Relaxed point defects in In2PAs (R3m)

Each is one defect in a periodic cell, named by the atoms that it adds and removes. Nearby atoms may have rearranged, and its site needn't be the most stable one. Unless it was free, the lattice is the bulk crystal's, which may come from another functional.

One interstitial P atom (As12In24P13, charge -1), loosely relaxed in r2SCAN:
49
Lattice="-8.4935 2.4519 -6.9376 -2.1234 -8.5815 -6.9376 -10.6169 1.2259 6.9376" pbc="T T T"
In -10.643 -6.125 -13.84
P -10.589 -6.147 -11.295
In -10.426 -3.725 -10.481
As -4.233 -7.302 -7.854
As -6.376 -3.729 -7.942
As -10.601 -3.661 -7.838
As -14.836 -3.628 -7.842
As -8.474 0.004 -7.849
In -8.559 -5.02 -6.973
In -16.988 -4.882 -7.009
In -12.733 -4.877 -6.905
In -10.582 -1.213 -6.91
P -8.86 -6.167 -4.654
P -7.566 -4.365 -4.576
P -16.955 -4.784 -4.456
P -12.878 -4.8 -4.357
P -3.908 -4.832 -4.387
P -18.997 -1.256 -4.382
P -10.551 -1.224 -4.354
P -6.244 -1.136 -4.435
P -14.74 -1.039 -4.407
P -12.629 2.571 -4.352
In -6.269 1.279 -3.675
In -14.941 -6.071 -3.556
In -12.71 -2.355 -3.553
In -4.177 -2.391 -3.569
In -16.792 -2.336 -3.61
In -10.591 1.232 -3.555
In -14.844 1.464 -3.586
In -10.968 -6.179 -3.463
In -5.986 -6.009 -3.496
In -8.364 -2.278 -3.471
As -6.335 1.16 -1.065
As -10.667 -6.101 -0.867
As -12.72 -2.386 -0.917
As -8.484 -2.395 -0.858
As -4.188 -2.4 -0.922
As -14.858 1.243 -0.948
As -10.576 1.261 -0.907
In -14.846 -3.613 0.014
In -10.618 -3.642 0.011
In -6.322 -3.613 -0.017
In -16.971 -0.07 -0.046
In -12.714 0.069 0.006
In -4.224 0.064 0.024
In -8.453 0.065 0.075
P -8.636 -0.074 2.612
P -12.708 0.073 2.563
In -10.691 -1.308 3.383

One interstitial P atom (As12In24P13, charge -3), loosely relaxed in r2SCAN:
49
Lattice="-8.4935 2.4519 -6.9376 -2.1234 -8.5815 -6.9376 -10.6169 1.2259 6.9376" pbc="T T T"
P -10.615 -6.126 -11.246
In -10.351 -3.703 -10.425
As -6.413 -3.709 -8.319
As -14.847 -3.667 -7.957
As -4.262 -7.288 -7.854
As -8.436 -0.053 -7.853
As -8.468 -7.21 -7.76
As -10.484 -3.725 -7.77
In -16.996 -4.948 -7.064
In -12.718 -4.856 -6.974
In -10.602 -1.231 -6.958
In -4.429 -4.777 -6.882
In -6.351 -1.455 -6.869
In -8.59 2.394 -6.85
In -8.437 -4.862 -6.528
P -6.507 -3.737 -5.255
P -14.606 -1.083 -4.563
P -16.941 -4.778 -4.523
P -18.977 -1.258 -4.523
P -12.865 -4.893 -4.405
P -10.488 -1.241 -4.392
P -12.692 2.575 -4.39
P -3.899 -4.963 -4.293
P -6.247 -0.867 -4.282
P -8.938 -5.154 -4.012
In -16.705 -2.297 -3.884
In -6.374 -5.895 -3.701
In -8.289 -2.555 -3.699
In -4.248 -2.44 -3.701
In -14.965 -6.109 -3.58
In -12.629 -2.441 -3.599
In -10.616 1.228 -3.575
In -14.795 1.31 -3.601
In -10.983 -6.352 -3.463
In -6.258 1.491 -3.472
As -12.801 -2.441 -0.962
As -8.468 -2.443 -1.018
As -4.174 -2.41 -1.032
As -14.884 1.155 -0.962
As -10.578 1.247 -0.935
As -10.738 -6.205 -0.846
In -6.299 -3.642 -0.156
In -10.646 -3.672 -0.129
In -12.697 0.021 -0.041
In -8.439 -0.006 -0.038
In -4.247 0.013 -0.02
P -8.545 -0.125 2.53
P -12.694 0.023 2.519
In -10.647 -1.334 3.359

One interstitial P atom (As12In24P13, charge +2, atomic moments summing to 0.5 μB), relaxed in r2SCAN:
49
Lattice="-8.4935 2.4519 -6.9376 -2.1234 -8.5815 -6.9376 -10.6169 1.2259 6.9376" pbc="T T T"
P -10.64 -6.006 -11.273
In -10.613 -3.498 -10.466
As -4.274 -7.318 -7.863
As -14.844 -3.743 -7.901
As -6.377 -3.718 -7.919
As -8.645 0.122 -7.948
As -10.61 -3.695 -7.827
In -16.973 -4.926 -6.96
In -14.846 -1.324 -6.963
In -2.166 -8.464 -6.888
In -12.734 -4.915 -6.904
In -8.481 -4.936 -6.949
In -4.264 -4.895 -6.939
In -10.634 -1.365 -6.668
P -6.594 -1.084 -4.525
P -16.963 -4.932 -4.419
P -12.732 -4.904 -4.36
P -8.492 -4.891 -4.395
P -4.315 -4.91 -4.402
P -19.028 -1.257 -4.427
P -14.823 -1.236 -4.41
P -12.709 2.43 -4.406
P -10.653 -1.19 -4.193
In -4.63 -2.456 -3.794
In -6.411 -6.167 -3.598
In -10.606 -6.084 -3.558
In -16.926 -2.499 -3.616
In -14.767 1.185 -3.558
In -6.39 1.331 -3.605
In -14.852 -6.104 -3.539
In -12.779 -2.477 -3.501
In -8.529 -2.477 -3.545
In -10.594 1.307 -3.504
P -2.121 -2.631 -2.409
As -4.168 -2.429 -1.028
As -6.351 1.22 -0.984
As -10.607 -6.174 -0.933
As -12.71 -2.527 -0.875
As -8.416 -2.457 -0.925
As -14.887 1.194 -0.912
As -10.637 1.218 -0.856
In -17.074 -0.043 -0.153
In -8.456 0.011 -0.064
In -10.536 -3.728 -0.04
In -12.762 -0.083 -0.013
In -4.244 0.014 -0.02
P -8.295 0.082 2.494
P -12.739 -0.04 2.722
In -10.28 -1.258 3.141

One interstitial P atom (As12In24P13, charge -2, atomic moments summing to 0.6 μB), loosely relaxed in r2SCAN:
49
Lattice="-8.4935 2.4519 -6.9376 -2.1234 -8.5815 -6.9376 -10.6169 1.2259 6.9376" pbc="T T T"
P -10.598 -6.12 -11.266
In -10.386 -3.676 -10.484
As -6.385 -3.692 -8.174
As -4.242 -7.306 -7.873
As -14.844 -3.647 -7.937
As -8.444 -0.026 -7.871
As -10.528 -3.7 -7.82
In -16.985 -4.909 -7.038
In -12.729 -4.858 -6.984
In -10.585 -1.226 -6.958
In -4.343 -4.823 -6.913
In -6.352 -1.358 -6.9
In -8.556 2.414 -6.872
In -8.557 -4.937 -6.597
P -6.729 -3.865 -5.21
P -16.933 -4.757 -4.491
P -18.955 -1.263 -4.488
P -14.611 -1.08 -4.541
P -12.86 -4.875 -4.419
P -10.504 -1.224 -4.398
P -12.684 2.554 -4.399
P -3.971 -4.93 -4.334
P -6.25 -0.96 -4.323
P -8.911 -5.143 -3.983
In -16.683 -2.286 -3.774
In -6.37 -5.973 -3.662
In -8.363 -2.521 -3.657
In -4.204 -2.425 -3.664
In -14.951 -6.105 -3.592
In -12.628 -2.433 -3.592
In -10.597 1.24 -3.577
In -14.79 1.313 -3.592
In -10.999 -6.352 -3.507
In -6.25 1.437 -3.54
As -12.753 -2.442 -0.955
As -8.457 -2.446 -0.997
As -4.161 -2.404 -1.014
As -14.863 1.198 -0.955
As -10.708 -6.187 -0.884
As -10.58 1.249 -0.939
As -6.345 1.319 -0.877
In -10.612 -3.682 -0.098
In -6.285 -3.628 -0.137
In -12.698 0.021 -0.042
In -8.45 -0.008 -0.047
In -4.231 0.025 -0.022
P -8.527 -0.121 2.518
P -12.679 0.029 2.517
In -10.631 -1.324 3.346

One interstitial As atom (As13In24P12, charge +1), relaxed in r2SCAN:
49
Lattice="-8.4935 2.4519 -6.9376 -2.1234 -8.5815 -6.9376 -10.6169 1.2259 6.9376" pbc="T T T"
As -10.561 -6.172 -11.37
In -10.513 -3.455 -10.712
P -11.581 -5.555 -9.205
As -4.313 -7.322 -7.905
As -10.517 -3.812 -7.911
As -14.883 -3.671 -7.87
As -6.349 -3.663 -7.925
As -8.512 -0.03 -7.923
In -10.67 -1.266 -7.078
In -17.011 -4.902 -6.974
In -8.363 -4.975 -6.918
In -12.857 -4.855 -6.78
P -4.211 -4.852 -4.48
P -10.594 -1.423 -4.513
P -18.972 -1.152 -4.483
P -6.349 -1.238 -4.453
P -8.342 -4.978 -4.379
P -16.931 -4.909 -4.433
P -14.833 -1.243 -4.43
P -12.775 2.391 -4.449
P -12.695 -4.953 -4.289
In -10.763 0.989 -3.771
In -14.859 -6.163 -3.587
In -6.177 -6.239 -3.557
In -10.494 -6.139 -3.609
In -16.935 -2.476 -3.615
In -12.745 -2.482 -3.593
In -8.416 -2.515 -3.636
In -4.239 -2.432 -3.641
In -14.896 1.2 -3.627
In -6.257 1.177 -3.603
As -10.605 -6.118 -0.975
As -4.272 -2.456 -1.007
As -12.697 -2.414 -0.969
As -8.467 -2.437 -1.009
As -10.592 1.22 -0.991
As -6.366 1.206 -0.976
As -14.904 1.252 -0.994
In -10.573 -3.658 -0.098
In -14.832 -3.631 -0.092
In -16.993 0.005 -0.059
In -4.277 -0.021 -0.055
In -6.378 -3.666 -0.048
In -12.812 0.032 -0.049
In -8.482 -0.011 -0.043
P -12.721 0.002 2.502
P -8.477 0.014 2.503
In -10.589 -1.18 3.315
In -10.663 1.247 6.744

One interstitial As atom (As13In24P12, charge +3), relaxed in r2SCAN:
49
Lattice="-8.4935 2.4519 -6.9376 -2.1234 -8.5815 -6.9376 -10.6169 1.2259 6.9376" pbc="T T T"
P -10.62 -6.128 -11.259
In -10.606 -3.678 -10.491
As -4.261 -7.375 -7.88
As -6.413 -3.654 -7.882
As -14.902 -3.633 -7.854
As -8.485 -0.056 -7.876
As -10.629 -3.694 -7.849
In -12.781 -4.939 -7.051
In -16.912 -4.974 -6.903
In -8.501 -4.893 -6.932
In -10.603 -1.252 -6.93
In -6.371 -1.235 -6.904
In -4.371 -4.842 -6.844
In -8.49 2.305 -6.835
P -17.064 -4.882 -4.38
P -8.444 -4.882 -4.391
P -14.881 -1.204 -4.386
P -10.569 -1.215 -4.389
P -6.371 -1.236 -4.364
P -12.758 -4.926 -4.326
P -4.243 -4.924 -4.329
P -19.097 -1.224 -4.322
P -12.718 2.45 -4.341
In -15.027 -6.234 -3.68
In -10.487 -6.19 -3.675
In -12.725 -2.331 -3.671
In -6.367 -6.142 -3.561
In -8.482 -2.456 -3.562
In -4.285 -2.477 -3.562
In -16.969 -2.443 -3.567
In -14.84 1.228 -3.563
In -10.612 1.214 -3.559
In -6.4 1.19 -3.556
As -12.793 -4.957 -1.806
As -10.62 -6.093 -0.93
As -12.713 -2.487 -0.934
As -4.206 -2.481 -0.933
As -8.44 -2.428 -0.937
As -14.885 1.197 -0.936
As -10.582 1.154 -0.916
As -6.356 1.26 -0.928
In -6.341 -3.644 0.011
In -8.434 -0.004 0.015
In -12.746 0.076 0.033
In -10.489 -3.602 0.107
In -4.39 -0.101 0.075
P -12.752 -0.091 2.558
P -8.473 -0.04 2.557
In -10.593 -1.225 3.377

One interstitial As atom (As13In24P12, charge -1), loosely relaxed in r2SCAN:
49
Lattice="-8.4935 2.4519 -6.9376 -2.1234 -8.5815 -6.9376 -10.6169 1.2259 6.9376" pbc="T T T"
In -10.64 -6.123 -13.849
P -10.588 -6.139 -11.304
In -10.424 -3.714 -10.499
As -4.232 -7.304 -7.856
As -6.407 -3.747 -7.947
As -10.633 -3.645 -7.857
As -14.844 -3.639 -7.825
As -8.47 0.002 -7.845
In -8.632 -5.057 -7.021
In -16.995 -4.898 -7.008
In -6.361 -1.316 -6.974
In -12.738 -4.879 -6.895
In -10.579 -1.205 -6.904
P -8.833 -6.184 -4.706
As -7.464 -4.256 -4.623
P -16.941 -4.786 -4.46
P -3.919 -4.844 -4.388
P -18.991 -1.253 -4.381
P -14.738 -1.052 -4.414
P -6.245 -1.122 -4.428
P -12.639 2.554 -4.352
P -12.86 -4.804 -4.348
P -10.568 -1.203 -4.349
In -6.262 1.291 -3.697
In -14.929 -6.078 -3.558
In -4.182 -2.395 -3.573
In -16.789 -2.341 -3.608
In -10.588 1.245 -3.55
In -14.842 1.427 -3.576
In -10.924 -6.16 -3.472
In -5.981 -6.053 -3.468
In -12.713 -2.357 -3.548
In -8.397 -2.21 -3.413
As -6.338 1.128 -1.094
As -10.658 -6.098 -0.873
As -12.734 -2.388 -0.913
As -4.188 -2.399 -0.925
As -14.86 1.222 -0.939
As -10.569 1.262 -0.9
As -8.496 -2.382 -0.816
In -14.868 -3.616 0.013
In -10.632 -3.644 0.017
In -6.323 -3.615 -0.027
In -12.706 0.066 0.011
In -4.226 0.067 0.022
In -8.446 0.079 0.102
P -8.621 -0.069 2.635
P -12.704 0.066 2.565
In -10.684 -1.307 3.388

One interstitial As atom (As13In24P12, charge -3), loosely relaxed in r2SCAN:
49
Lattice="-8.4935 2.4519 -6.9376 -2.1234 -8.5815 -6.9376 -10.6169 1.2259 6.9376" pbc="T T T"
P -10.619 -6.129 -11.246
In -10.338 -3.706 -10.432
As -6.402 -3.699 -8.296
As -4.263 -7.298 -7.869
As -14.848 -3.66 -7.941
As -8.448 -0.046 -7.868
As -8.475 -7.22 -7.773
As -10.491 -3.731 -7.778
In -17.003 -4.927 -7.053
In -12.721 -4.859 -6.976
In -10.597 -1.241 -6.961
In -4.381 -4.796 -6.911
In -6.344 -1.4 -6.902
In -8.599 2.39 -6.846
In -8.502 -4.909 -6.497
As -6.507 -3.744 -5.23
P -14.588 -1.07 -4.568
P -16.942 -4.754 -4.515
P -18.96 -1.269 -4.517
P -12.877 -4.893 -4.411
P -10.496 -1.235 -4.396
P -12.689 2.565 -4.396
P -3.878 -4.967 -4.303
P -6.237 -0.857 -4.295
P -8.968 -5.174 -3.975
In -16.677 -2.276 -3.86
In -6.379 -5.936 -3.671
In -8.329 -2.543 -3.67
In -4.227 -2.435 -3.702
In -14.976 -6.108 -3.595
In -12.625 -2.445 -3.605
In -10.616 1.227 -3.575
In -14.795 1.318 -3.606
In -11.015 -6.366 -3.462
In -6.253 1.497 -3.488
As -12.775 -2.438 -0.969
As -8.468 -2.445 -1.002
As -4.161 -2.406 -1.034
As -14.869 1.183 -0.969
As -10.582 1.246 -0.938
As -10.752 -6.212 -0.844
In -6.287 -3.631 -0.16
In -10.638 -3.685 -0.119
In -12.7 0.021 -0.047
In -8.447 -0.004 -0.039
In -4.249 0.019 -0.024
P -8.549 -0.132 2.527
P -12.686 0.027 2.506
In -10.65 -1.343 3.344

One interstitial As atom (As13In24P12, charge +2, atomic moments summing to 0.5 μB), relaxed in r2SCAN:
49
Lattice="-8.4935 2.4519 -6.9376 -2.1234 -8.5815 -6.9376 -10.6169 1.2259 6.9376" pbc="T T T"
As -10.608 -6.148 -11.277
In -10.444 -3.395 -10.763
P -11.852 -5.41 -9.305
As -10.563 -3.876 -7.971
As -4.284 -7.302 -7.874
As -14.868 -3.662 -7.867
As -6.374 -3.664 -7.92
As -8.518 -0.053 -7.921
In -10.693 -1.287 -7.118
In -8.38 -5.017 -6.937
In -16.982 -4.904 -6.949
In -12.878 -4.843 -6.684
P -10.589 -1.506 -4.558
P -4.198 -4.844 -4.464
P -6.349 -1.225 -4.463
P -18.914 -1.123 -4.5
P -8.355 -4.996 -4.388
P -16.941 -4.908 -4.411
P -14.822 -1.24 -4.436
P -12.753 2.375 -4.429
P -12.695 -4.968 -4.22
In -10.784 0.878 -3.811
In -8.391 -2.535 -3.65
In -4.228 -2.409 -3.658
In -14.877 -6.169 -3.554
In -10.487 -6.161 -3.569
In -6.18 -6.236 -3.565
In -16.911 -2.477 -3.606
In -12.757 -2.484 -3.579
In -14.896 1.2 -3.641
In -6.26 1.176 -3.572
As -12.687 -2.387 -0.96
As -8.477 -2.439 -1.031
As -4.271 -2.448 -1.022
As -6.319 1.163 -0.96
As -14.899 1.267 -1.007
As -10.548 1.273 -1.045
As -10.6 -6.15 -0.931
In -10.574 -3.667 -0.116
In -14.839 -3.6 -0.078
In -16.98 0.004 -0.065
In -8.455 -0.014 -0.064
In -12.811 0.06 -0.059
In -6.381 -3.651 -0.049
In -4.216 -0.035 -0.025
P -12.706 0.018 2.489
P -8.474 0.024 2.485
In -10.577 -1.157 3.315
In -10.67 1.218 6.767

One interstitial As atom (As13In24P12, charge -2, atomic moments summing to 0.6 μB), loosely relaxed in r2SCAN:
49
Lattice="-8.4935 2.4519 -6.9376 -2.1234 -8.5815 -6.9376 -10.6169 1.2259 6.9376" pbc="T T T"
P -10.6 -6.122 -11.263
In -10.371 -3.681 -10.487
As -6.38 -3.688 -8.176
As -4.241 -7.31 -7.882
As -14.847 -3.643 -7.921
As -8.449 -0.023 -7.884
As -10.54 -3.704 -7.822
In -16.995 -4.897 -7.031
In -12.736 -4.86 -6.981
In -10.579 -1.23 -6.963
In -4.315 -4.828 -6.94
In -6.34 -1.329 -6.933
In -8.565 2.407 -6.866
In -8.643 -4.99 -6.55
As -6.718 -3.869 -5.217
P -14.594 -1.068 -4.55
P -16.934 -4.74 -4.488
P -18.941 -1.269 -4.487
P -12.868 -4.874 -4.419
P -10.511 -1.219 -4.403
P -12.68 2.544 -4.403
P -3.949 -4.934 -4.342
P -6.249 -0.948 -4.335
P -8.925 -5.155 -3.931
In -16.658 -2.268 -3.769
In -4.198 -2.42 -3.673
In -14.961 -6.103 -3.6
In -6.351 -6.009 -3.635
In -8.388 -2.497 -3.63
In -12.625 -2.433 -3.595
In -10.597 1.238 -3.575
In -14.791 1.321 -3.596
In -11.02 -6.361 -3.506
In -6.246 1.444 -3.544
As -8.455 -2.453 -0.981
As -12.736 -2.436 -0.96
As -4.148 -2.396 -1.023
As -14.85 1.216 -0.961
As -10.723 -6.194 -0.879
As -10.579 1.25 -0.939
As -6.352 1.306 -0.881
In -10.611 -3.694 -0.093
In -6.267 -3.618 -0.145
In -12.697 0.025 -0.046
In -8.455 -0.015 -0.045
In -4.229 0.032 -0.025
P -8.532 -0.125 2.517
P -12.678 0.034 2.508
In -10.639 -1.329 3.335

One interstitial In atom (As12In25P12, charge +3), relaxed in r2SCAN:
49
Lattice="-8.4935 2.4519 -6.9376 -2.1234 -8.5815 -6.9376 -10.6169 1.2259 6.9376" pbc="T T T"
P -10.63 -6.138 -11.266
In -10.605 -3.686 -10.498
As -14.83 -3.673 -7.86
As -10.611 -3.742 -7.874
As -6.402 -3.69 -7.868
As -4.265 -7.291 -7.844
As -8.455 -0.045 -7.849
In -16.965 -4.859 -6.936
In -12.739 -4.911 -6.926
In -8.501 -4.913 -6.885
In -21.112 -4.834 -6.841
In -10.616 -1.388 -6.838
In -14.998 -1.296 -6.85
P -4.254 -4.962 -4.364
P -17.031 -4.865 -4.391
P -12.706 -4.882 -4.381
P -8.499 -4.91 -4.354
P -19.103 -1.283 -4.39
P -6.43 -1.197 -4.365
P -14.849 -1.217 -4.331
P -10.622 -1.229 -4.321
P -12.742 2.447 -4.315
In -14.876 -5.973 -3.667
In -10.618 -6.134 -3.574
In -6.401 -6.134 -3.551
In -12.737 -2.453 -3.551
In -8.514 -2.479 -3.556
In -4.392 -2.531 -3.629
In -16.968 -2.439 -3.564
In -6.372 1.246 -3.558
In -14.863 1.227 -3.55
In -10.624 1.217 -3.548
In -2.116 -1.209 -1.758
As -10.578 -6.107 -0.951
As -12.703 -2.468 -0.908
As -4.275 -2.472 -0.898
As -8.481 -2.424 -0.925
As -10.601 1.234 -0.909
As -14.859 1.271 -0.907
As -6.417 1.258 -0.934
In -12.731 0.008 -0.114
In -10.573 -3.681 0.004
In -8.498 0.004 0.014
In -14.857 -3.518 0.057
In -16.853 -0.062 0.055
In -4.382 0.077 0.108
P -12.758 -0.009 2.585
P -8.458 0.014 2.558
In -10.493 -1.313 3.269

One interstitial In atom (As12In25P12, charge +1), relaxed in r2SCAN:
49
Lattice="-8.4935 2.4519 -6.9376 -2.1234 -8.5815 -6.9376 -10.6169 1.2259 6.9376" pbc="T T T"
P -10.647 -6.261 -11.392
In -10.62 -3.883 -10.6
As -4.256 -7.319 -7.884
As -14.864 -3.661 -7.871
As -6.368 -3.664 -7.887
As -8.513 0.022 -7.92
As -10.621 -3.665 -7.845
In -16.984 -4.884 -6.966
In -12.754 -4.868 -6.913
In -8.48 -4.874 -6.944
In -4.279 -4.893 -6.917
In -14.859 -1.23 -6.913
In -10.633 -1.216 -6.639
P -6.54 -1.14 -4.466
P -16.985 -4.886 -4.416
P -12.744 -4.89 -4.366
P -8.479 -4.859 -4.389
P -4.275 -4.895 -4.37
P -19.094 -1.206 -4.398
P -14.864 -1.207 -4.366
P -12.707 2.469 -4.39
P -10.673 -1.235 -4.153
In -4.479 -2.316 -3.681
In -14.871 -6.111 -3.586
In -6.389 -6.123 -3.572
In -10.593 -6.033 -3.56
In -16.982 -2.443 -3.589
In -14.78 1.229 -3.561
In -6.34 1.271 -3.596
In -12.824 -2.482 -3.488
In -8.517 -2.467 -3.499
In -10.652 1.248 -3.493
In -2.094 -3.612 -2.638
As -6.324 1.272 -0.978
As -10.613 -6.109 -0.934
As -12.765 -2.451 -0.872
As -8.466 -2.431 -0.883
As -4.261 -2.433 -0.915
As -14.861 1.246 -0.935
As -10.605 1.266 -0.876
In -12.754 -7.331 -0.076
In -17.004 0.02 -0.089
In -8.433 0.054 -0.081
In -10.611 -3.663 -0.019
In -12.744 0.017 -0.015
In -4.23 0.024 -0.008
P -12.738 0.022 2.543
P -8.279 0.14 2.472
In -10.349 -1.058 3.192

One interstitial In atom (As12In25P12, charge +2, atomic moments summing to 0.6 μB), relaxed in r2SCAN:
49
Lattice="-8.4935 2.4519 -6.9376 -2.1234 -8.5815 -6.9376 -10.6169 1.2259 6.9376" pbc="T T T"
P -10.605 -6.123 -11.277
In -10.607 -3.676 -10.493
As -14.857 -3.697 -7.851
As -10.611 -3.714 -7.866
As -6.413 -3.699 -7.851
As -4.233 -7.258 -7.827
As -8.407 -0.035 -7.827
In -16.976 -4.896 -6.932
In -12.738 -4.9 -6.938
In -8.512 -4.913 -6.887
In -21.117 -4.834 -6.859
In -15.013 -1.305 -6.852
In -10.612 -1.343 -6.847
P -17.019 -4.879 -4.386
P -12.705 -4.884 -4.391
P -8.5 -4.909 -4.351
P -19.107 -1.266 -4.386
P -6.416 -1.211 -4.351
P -4.258 -4.949 -4.349
P -14.875 -1.233 -4.325
P -10.624 -1.223 -4.326
P -12.739 2.445 -4.321
In -14.862 -6.004 -3.654
In -10.618 -6.134 -3.567
In -12.749 -2.454 -3.557
In -4.364 -2.517 -3.603
In -14.867 1.218 -3.556
In -10.602 1.232 -3.566
In -6.363 1.234 -3.553
In -6.399 -6.138 -3.543
In -16.987 -2.451 -3.543
In -8.517 -2.473 -3.547
In -2.14 -1.231 -1.772
As -10.571 -6.103 -0.94
As -12.722 -2.453 -0.923
As -4.341 -2.501 -0.854
As -8.515 -2.436 -0.917
As -14.853 1.248 -0.922
As -10.571 1.252 -0.939
As -6.397 1.25 -0.927
In -12.698 0.025 -0.118
In -10.612 -3.673 0.005
In -8.488 0 -0.001
In -14.861 -3.538 0.058
In -16.866 -0.06 0.055
In -4.343 0.068 0.096
P -12.748 -0.002 2.507
P -8.458 0.014 2.546
In -10.511 -1.288 3.283

P in place of one In atom (As12In23P13, charge +1, atomic moments summing to 0.6 μB), loosely relaxed in r2SCAN:
48
Lattice="-8.4935 2.4519 -6.9376 -2.1234 -8.5815 -6.9376 -10.6169 1.2259 6.9376" pbc="T T T"
P -10.593 -6.116 -13.839
P -10.628 -6.139 -11.504
In -10.628 -3.666 -10.562
As -14.901 -3.683 -7.871
As -6.387 -3.686 -7.858
As -10.61 -3.65 -7.909
As -4.089 -7.471 -7.799
As -8.517 0.194 -7.799
In -12.747 -4.878 -6.964
In -16.995 -4.933 -6.906
In -8.523 -4.92 -6.95
In -10.641 -1.191 -6.947
P -12.731 -4.9 -4.395
P -8.516 -4.919 -4.382
P -4.27 -4.91 -4.388
P -14.867 -1.229 -4.384
P -10.622 -1.238 -4.398
P -6.386 -1.243 -4.389
P -12.753 2.452 -4.398
P -16.958 -4.916 -4.343
P -19.105 -1.199 -4.341
In -14.809 -6.16 -3.573
In -10.632 -6.142 -3.563
In -6.392 -6.136 -3.575
In -16.983 -2.453 -3.562
In -12.747 -2.454 -3.578
In -8.51 -2.471 -3.577
In -4.253 -2.455 -3.598
In -14.867 1.219 -3.576
In -10.638 1.213 -3.617
In -6.363 1.211 -3.624
As -4.274 -2.465 -0.958
As -6.345 1.22 -0.971
As -10.574 1.252 -0.968
As -10.718 -6.189 -0.862
As -8.522 -2.48 -0.934
As -12.742 -2.444 -0.936
As -14.858 1.222 -0.935
In -14.846 -3.682 0
In -10.649 -3.672 0.033
In -6.393 -3.686 -0.004
In -16.984 0.02 0
In -12.705 0.021 -0.038
In -8.476 -0.016 -0.026
In -4.228 -0.035 -0.011
P -12.745 -0.003 2.528
P -8.485 0.003 2.544
In -10.617 -1.168 3.365

In in place of one P atom (As12In25P11, charge -2), loosely relaxed in r2SCAN:
48
Lattice="-8.4935 2.4519 -6.9376 -2.1234 -8.5815 -6.9376 -10.6169 1.2259 6.9376" pbc="T T T"
In -10.646 -6.145 -11.336
In -10.553 -3.605 -10.5
As -4.279 -7.359 -7.958
As -8.511 -0.028 -7.957
As -14.85 -3.672 -7.88
As -6.348 -3.668 -7.896
As -10.603 -3.609 -7.832
In -17.004 -4.885 -6.989
In -12.712 -4.903 -6.977
In -8.482 -4.899 -6.993
In -4.256 -4.947 -6.934
In -10.605 -1.196 -6.873
In -6.41 -1.215 -6.937
P -16.912 -4.891 -4.441
P -12.718 -4.935 -4.417
P -8.418 -4.859 -4.434
P -4.228 -4.893 -4.376
P -19.059 -1.163 -4.441
P -14.863 -1.224 -4.387
P -6.349 -1.217 -4.379
P -10.678 -1.28 -4.325
P -12.817 2.427 -4.325
In -10.535 -6.081 -3.664
In -14.852 -6.135 -3.635
In -6.336 -6.138 -3.589
In -16.988 -2.454 -3.608
In -12.774 -2.51 -3.575
In -4.299 -2.483 -3.57
In -8.483 -2.417 -3.592
In -14.935 1.23 -3.577
In -6.28 1.241 -3.561
In -10.707 1.175 -3.508
As -10.596 -6.119 -1.059
As -12.758 -2.474 -0.928
As -8.483 -2.441 -0.946
As -4.238 -2.448 -0.912
As -14.891 1.22 -0.93
As -10.679 1.191 -0.854
As -6.303 1.201 -0.894
In -10.607 -3.704 -0.052
In -6.363 -3.671 -0.009
In -12.788 -0.029 0.037
In -8.481 0.026 -0.04
In -4.214 -0.007 0.064
P -8.512 0.038 2.521
P -12.786 -0.026 2.578
In -10.617 -1.211 3.305
In -10.613 1.227 6.804

In in place of one P atom (As12In25P11, charge -1, atomic moments summing to 0.6 μB), loosely relaxed in r2SCAN:
48
Lattice="-8.4935 2.4519 -6.9376 -2.1234 -8.5815 -6.9376 -10.6169 1.2259 6.9376" pbc="T T T"
In -10.656 -6.147 -11.297
In -10.564 -3.559 -10.553
As -4.284 -7.343 -7.9
As -14.843 -3.667 -7.874
As -6.364 -3.677 -7.884
As -10.605 -3.645 -7.876
As -8.502 -0.043 -7.905
In -16.964 -4.903 -6.957
In -12.713 -4.914 -6.985
In -8.496 -4.906 -6.971
In -4.256 -4.906 -6.92
In -10.627 -1.232 -6.896
In -6.378 -1.235 -6.923
P -16.876 -4.892 -4.409
P -12.71 -4.946 -4.414
P -8.441 -4.875 -4.407
P -4.25 -4.873 -4.372
P -14.863 -1.224 -4.384
P -6.346 -1.244 -4.375
P -19.045 -1.14 -4.409
P -10.686 -1.318 -4.349
P -12.853 2.44 -4.349
In -14.818 -6.151 -3.606
In -10.552 -6.091 -3.621
In -6.343 -6.138 -3.578
In -12.787 -2.522 -3.573
In -4.278 -2.468 -3.566
In -16.98 -2.448 -3.59
In -8.489 -2.427 -3.582
In -10.767 1.138 -3.599
In -14.948 1.224 -3.575
In -6.241 1.216 -3.622
As -10.57 -6.106 -0.981
As -12.754 -2.467 -0.928
As -8.48 -2.44 -0.94
As -4.236 -2.444 -0.916
As -14.884 1.221 -0.93
As -10.657 1.203 -0.925
As -6.336 1.221 -0.943
In -10.606 -3.664 -0.02
In -6.36 -3.669 -0.006
In -12.761 -0.013 0.005
In -8.489 0.028 -0.049
In -4.256 -0.003 0.041
P -8.515 0.049 2.522
P -12.766 -0.015 2.563
In -10.611 -1.181 3.327
In -10.608 1.226 6.722
